Relaxed surfaces of TlAl7Ga8As16 (I-42m)

Miller indices refer to the conventional cell with roughly a = 11.4 Å, c = 11.4 Å. A slab's termination, or an adsorbate's site, needn't be the most stable one. Unless it was free, the lattice is the bulk crystal's, which may come from another functional.

A (110) slab (14 Al, 32 As, 16 Ga and 2 Tl atoms), relaxed in r2SCAN with the first 32 atoms held:
64
Lattice="9.8833 0 0 -3.2937 9.3183 0 0 0 28.5408" pbc="T T F"
As 5.707 8.071 11.11
Ga 3.329 1.177 11.237
As 5.79 1.171 11.246
Ga 0 3.531 11.237
As -0.826 5.849 11.246
Ga 6.586 5.79 11.233
Ga 3.264 8.139 11.233
As 2.471 3.495 11.273
Tl 0 0 13.271
As 2.647 0 13.271
Al 6.56 2.352 13.271
As -0.883 2.496 13.271
Al 3.295 4.659 13.271
As 5.75 4.67 13.271
Al 0.031 6.969 13.271
As 2.487 6.977 13.271
Ga 3.329 1.177 15.305
As 5.79 1.171 15.296
Ga 0 3.531 15.305
As 2.471 3.495 15.269
As -0.826 5.849 15.296
Ga 6.586 5.79 15.31
Ga 3.264 8.139 15.31
As 5.707 8.071 15.433
Al 6.589 2.33 17.306
As 9.043 2.319 17.289
As 5.761 4.639 17.323
Al 3.294 4.658 17.27
Al 0.001 6.989 17.306
As 2.454 6.978 17.323
As -0.828 9.298 17.289
Al 6.589 9.317 17.342
As 5.841 1.254 7.041
As -0.764 5.925 7.041
As 5.825 8.237 6.997
As 2.549 3.604 7.051
Ga 3.521 1.485 7.721
Ga 0.227 3.814 7.721
Ga 6.797 6.127 7.71
Ga 3.512 8.45 7.71
Al 6.559 9.275 9.121
Al 6.578 2.278 9.163
Al 3.263 4.614 9.193
Al -0.044 6.961 9.163
As 9.04 2.285 9.264
As 5.731 4.587 9.251
As 2.415 6.932 9.251
As -0.858 9.285 9.264
As 2.424 3.428 19.212
As 5.739 1.169 19.304
As -0.811 5.8 19.304
As 5.734 8.108 19.341
Ga 3.254 1.128 19.355
Ga -0.021 3.443 19.355
Ga 6.606 5.779 19.389
Ga 3.247 8.154 19.389
Al 0.226 0.319 20.862
Al 6.881 2.632 20.865
Al 0.188 7.364 20.865
Tl 3.534 4.998 21.059
As 2.535 0.158 21.514
As -0.696 2.442 21.514
As 6.113 4.792 21.607
As 2.481 7.36 21.607

A (101) slab (14 Al, 32 As, 16 Ga and 2 Tl atoms), relaxed in r2SCAN with the first 32 atoms held:
64
Lattice="9.8833 0 0 -3.2948 9.3179 0 0 0 28.5498" pbc="T T F"
Al 6.59 2.329 11.237
As 9.044 2.324 11.246
As 5.766 4.641 11.228
Al 0.001 6.988 11.237
As 2.454 6.979 11.219
Ga 6.586 9.316 11.197
Ga 3.295 4.654 11.277
As -0.826 9.298 11.255
As 5.707 8.069 13.111
Al 3.326 1.174 13.237
As 5.781 1.17 13.244
Ga -0.003 3.529 13.236
As -0.828 5.848 13.246
Al 6.589 5.792 13.235
Ga 3.264 8.141 13.231
As 2.469 3.488 13.28
Tl 0.001 -0.001 15.272
As 2.648 -0.001 15.271
Ga 6.559 2.355 15.27
As -0.881 2.495 15.272
Al 3.295 4.658 15.272
As 5.749 4.678 15.271
Ga 0.035 6.967 15.274
As 2.496 6.978 15.273
Ga 3.33 1.172 17.308
As 5.791 1.168 17.298
Al 0 3.525 17.306
As 2.467 3.489 17.264
As -0.822 5.839 17.299
Ga 6.59 5.79 17.313
Al 3.266 8.141 17.308
As 5.707 8.069 17.433
As 6.116 4.775 6.94
As 2.463 7.342 6.947
As 2.54 0.16 7.031
As -0.702 2.428 7.041
Tl 3.547 4.996 7.508
Al 0.235 0.316 7.709
Ga 6.875 2.619 7.691
Ga 0.18 7.362 7.69
Ga 3.256 1.132 9.191
Al -0.024 3.442 9.18
As -0.815 5.794 9.25
Ga 6.606 5.775 9.16
Al 3.246 8.147 9.153
As 5.725 8.095 9.198
As 5.738 1.155 9.252
As 2.418 3.425 9.334
As 9.044 2.293 19.283
Ga 3.265 4.617 19.341
As 5.739 4.595 19.306
As 2.421 6.944 19.291
As -0.849 9.29 19.297
Al 6.576 2.278 19.382
Al -0.044 6.959 19.382
Ga 6.564 9.278 19.42
Al 3.525 1.498 20.829
Ga 0.234 3.81 20.842
Al 6.799 6.139 20.84
Ga 3.52 8.447 20.851
As 5.846 1.255 21.499
As 2.561 3.625 21.5
As -0.761 5.924 21.499
As 5.835 8.254 21.559

A (211) slab (21 Al, 48 As, 24 Ga and 3 Tl atoms), relaxed in r2SCAN with the first 48 atoms held:
96
Lattice="9.8833 0 0 0.0011 16.1396 0 0 0 29.5047" pbc="T T F"
Ga 0.034 0.002 11.813
As 2.495 0.001 11.824
Al 0 4.035 11.833
As 2.455 4.044 11.828
Al 0.001 12.104 11.833
As 2.454 12.086 11.824
Ga 9.853 8.067 11.859
As 2.413 8.07 11.999
As 5.706 2.161 12.915
As 5.707 13.978 12.914
Al 3.265 2.036 12.987
Ga 3.291 6.033 13.033
As 5.763 6.078 12.992
Al 3.294 10.104 13.03
As 5.761 10.061 12.993
Ga 3.264 14.098 12.987
As 9.06 4.025 14.146
As 9.057 12.122 14.143
Tl 6.589 0 14.163
As 9.236 -0.001 14.163
Ga 6.588 4.074 14.159
Al 6.589 8.069 14.163
As 9.043 8.068 14.183
Ga 6.586 12.064 14.161
Ga 0.034 2.036 15.336
As 2.495 2.026 15.331
Al 9.883 6.033 15.296
Ga 0 10.11 15.295
As 2.471 10.097 15.344
Al 0.031 14.104 15.337
As 2.487 14.112 15.333
As 2.466 6.043 15.352
Al 3.294 4.034 16.492
As 5.748 4.016 16.483
Ga 3.329 8.071 16.472
As 5.79 8.07 16.483
Al 3.295 12.104 16.492
As 5.75 12.113 16.487
Ga 3.264 16.137 16.518
As 5.706 0 16.658
As 9.001 5.908 17.573
Ga 6.558 6.028 17.646
Al 6.56 10.106 17.646
As 9.001 10.23 17.574
Al 6.588 2.034 17.689
As 9.055 1.991 17.652
Ga 6.586 14.103 17.692
As 9.057 14.147 17.651
As 9.392 -0.001 7.025
Ga 7.362 0.021 8.138
As 2.681 2.059 8.136
As 2.674 14.092 8.134
Al 0.394 1.644 8.665
Ga 0.397 14.488 8.698
As 5.922 4.128 9.241
As 6.483 8.07 9.244
As 5.91 12.012 9.248
Al 3.214 0.011 9.412
As 5.707 0.002 9.752
Ga 3.646 3.578 9.771
Ga 3.649 12.579 9.777
Tl 4.082 8.066 10.004
As 9.274 10.107 10.548
Ga 6.557 2.244 10.639
As 9.25 6.03 10.573
Al 6.542 13.914 10.624
As 9.041 2.028 10.688
Al 6.812 6.01 10.693
Ga 6.831 10.133 10.697
As 9.025 14.114 10.71
Al 9.835 0 18.745
As 2.407 16.134 18.742
Ga 9.831 4.045 18.809
As 2.437 8.067 18.809
Ga 9.844 12.088 18.803
As 2.446 4.032 18.854
As 2.457 12.124 18.857
Al 3.683 6.078 19.439
Ga 3.667 10.057 19.442
Tl 9.316 8.068 19.699
Ga 3.12 1.949 20.013
As 5.628 2.086 20.021
As 5.63 14.06 20.043
Al 3.146 14.2 20.022
As 5.975 6.196 20.093
As 5.968 9.945 20.073
Ga 6.607 0.006 20.557
Al 6.931 4.065 20.586
Al 6.937 12.078 20.558
As 8.894 16.128 21.097
As 9.243 11.921 21.243
As 9.239 4.206 21.252
Al 0.206 2.001 21.621
Ga 0.219 14.112 21.633
As 2.412 1.274 22.308
As 2.397 14.878 22.312

A (112) slab (21 Al, 48 As, 24 Ga and 3 Tl atoms), relaxed in r2SCAN with the first 48 atoms held:
96
Lattice="9.8833 0 0 0 16.1389 0 0 0 29.5054" pbc="T T F"
Al 0.031 0 11.817
As 2.487 0 11.825
Al 0.001 4.035 11.837
As 2.454 4.052 11.826
Al 0.001 12.104 11.837
As 2.454 12.087 11.826
Al 9.855 8.069 11.859
As 2.412 8.069 12.003
As 5.707 2.162 12.919
As 5.707 13.977 12.919
Ga 3.264 2.039 12.987
Ga 3.295 6.036 13.038
As 5.766 6.071 13.002
Ga 3.295 10.103 13.038
As 5.766 10.068 13.002
Ga 3.264 14.1 12.987
As 9.056 4.018 14.147
As 9.056 12.121 14.147
Tl 6.59 0 14.167
As 9.237 0 14.166
Al 6.589 4.071 14.165
Al 6.59 8.069 14.167
As 9.044 8.069 14.177
Al 6.589 12.068 14.165
Ga 0.035 2.034 15.343
As 2.496 2.025 15.337
Ga 9.88 6.031 15.298
Ga 9.88 10.108 15.298
Ga 0.035 14.105 15.343
As 2.496 14.114 15.337
As 2.469 6.044 15.357
As 2.469 10.095 15.357
Al 3.266 0 16.518
Al 3.295 4.035 16.496
As 5.749 4.018 16.485
Al 3.326 8.069 16.476
As 5.781 8.069 16.485
Al 3.295 12.104 16.496
As 5.749 12.121 16.485
As 5.707 0 16.662
As 9.002 5.908 17.578
Ga 6.559 6.031 17.646
Ga 6.559 10.108 17.646
As 9.002 10.231 17.578
Ga 6.59 2.034 17.698
As 9.061 1.998 17.662
Ga 6.59 14.105 17.698
As 9.061 14.141 17.662
As 9.371 0 7.115
As 2.822 2.073 8.125
As 2.822 14.066 8.125
Ga 0.557 1.63 8.586
Ga 0.557 14.508 8.586
Al 8.002 0 9.037
As 6.495 8.069 9.244
As 5.942 4.156 9.261
As 5.942 11.982 9.261
Al 3.282 0 9.423
As 5.729 0 9.59
Al 3.683 3.592 9.792
Al 3.683 12.547 9.792
Tl 4.091 8.069 10.007
As 9.038 1.979 10.598
Ga 6.429 2.182 10.607
As 9.267 6.026 10.578
As 9.267 10.113 10.578
Ga 6.429 13.957 10.607
As 9.038 14.16 10.598
Ga 6.828 6.015 10.706
Ga 6.828 10.124 10.706
As 2.393 0 18.734
Al 9.827 0 18.751
Al 9.837 4.048 18.821
As 2.439 8.069 18.81
Al 9.837 12.091 18.821
As 2.447 4.032 18.851
As 2.447 12.107 18.851
Ga 3.686 6.085 19.45
Ga 3.686 10.054 19.45
Tl 9.298 8.069 19.692
Ga 3.12 1.95 20.008
As 5.616 2.078 20.044
As 5.616 14.061 20.044
Ga 3.12 14.189 20.008
As 5.981 6.211 20.093
As 5.981 9.928 20.093
Al 6.611 0 20.553
Al 6.915 4.058 20.56
Al 6.915 12.081 20.56
As 8.895 0 21.097
As 9.226 4.193 21.247
As 9.226 11.946 21.247
Ga 0.222 2.007 21.639
Ga 0.222 14.132 21.639
As 2.416 1.263 22.313
As 2.416 14.875 22.313
